Relaxed surfaces of LaIr2Zn2 (P4/mmm)

Miller indices refer to the conventional cell with roughly a = 4.1 Å, c = 5.7 Å. A slab's termination, or an adsorbate's site, needn't be the most stable one. Unless it was free, the lattice is the bulk crystal's, which may come from another functional.

A (111) slab (6 Ir, 3 La and 6 Zn atoms), relaxed in RPBE:
15
Lattice="5.8885 0 0 2.9443 6.4258 0 0 0 22.0357" pbc="T T F"
Ir 5.889 2.681 8.117
Zn 1.409 0.568 8.412
Zn 4.48 0.568 8.412
La 2.944 3.679 8.517
Ir 5.889 5.027 8.964
Ir 2.944 1.208 10.53
La 5.889 2.379 11.018
Zn 4.416 5.592 11.018
Zn 7.361 5.592 11.018
Ir 2.944 3.549 11.505
Ir 2.944 6.156 13.071
La 2.944 1.079 13.518
Zn 4.48 4.189 13.623
Zn 7.298 4.189 13.623
Ir 5.889 2.077 13.919

A (111) slab with CO added as an adsorbate (1 C, 6 Ir, 3 La, 1 O and 6 Zn atoms), relaxed in RPBE with the first 9 atoms held:
17
Lattice="5.8885 0 0 2.9443 6.4258 0 0 0 22.0357" pbc="T T F"
Ir 5.889 2.681 6.867
Zn 1.409 0.568 7.162
Zn 4.48 0.568 7.162
La 2.944 3.679 7.267
Ir 5.889 5.027 7.714
Ir 2.944 1.208 9.28
La 5.889 2.379 9.768
Zn 4.416 5.592 9.768
Zn 7.361 5.592 9.768
Ir 2.944 3.529 10.306
Ir 2.946 6.312 11.851
La 2.945 0.987 12.268
Zn 4.425 4.18 12.381
Zn 7.353 4.179 12.379
Ir 5.886 2.124 13.009
C 5.88 2.819 14.743
O 5.876 3.104 15.879

A (111) slab with CO added as an adsorbate (1 C, 6 Ir, 3 La, 1 O and 6 Zn atoms), relaxed in RPBE with the first 9 atoms held:
17
Lattice="5.8885 0 0 2.9443 6.4258 0 0 0 22.0357" pbc="T T F"
Ir 5.889 2.681 6.867
Zn 1.409 0.568 7.162
Zn 4.48 0.568 7.162
La 2.944 3.679 7.267
Ir 5.889 5.027 7.714
Ir 2.944 1.208 9.28
La 5.889 2.379 9.768
Zn 4.416 5.592 9.768
Zn 7.361 5.592 9.768
Ir 2.944 3.576 10.334
Ir 2.947 5.982 11.924
La 2.952 1.07 12.208
Zn 4.516 4.135 12.457
Zn 7.257 4.138 12.451
Ir 5.885 2.076 12.701
C 5.931 0.338 13.75
O 0.09 0.088 14.922

A (111) slab with CO added as an adsorbate (1 C, 6 Ir, 3 La, 1 O and 6 Zn atoms), relaxed in RPBE with the first 9 atoms held:
17
Lattice="5.8885 0 0 2.9443 6.4258 0 0 0 22.0357" pbc="T T F"
Ir 5.889 2.681 6.867
Zn 1.409 0.568 7.162
Zn 4.48 0.568 7.162
La 2.944 3.679 7.267
Ir 5.889 5.027 7.714
Ir 2.944 1.208 9.28
La 5.889 2.379 9.768
Zn 4.416 5.592 9.768
Zn 7.361 5.592 9.768
Ir 2.955 3.562 10.341
Ir 2.925 5.943 11.91
La 2.789 1.02 12.288
Zn 4.557 4.114 12.419
Zn 7.33 4.086 12.547
Ir 5.941 2.062 12.688
C 5.261 0.391 13.555
O 4.488 0.25 14.498
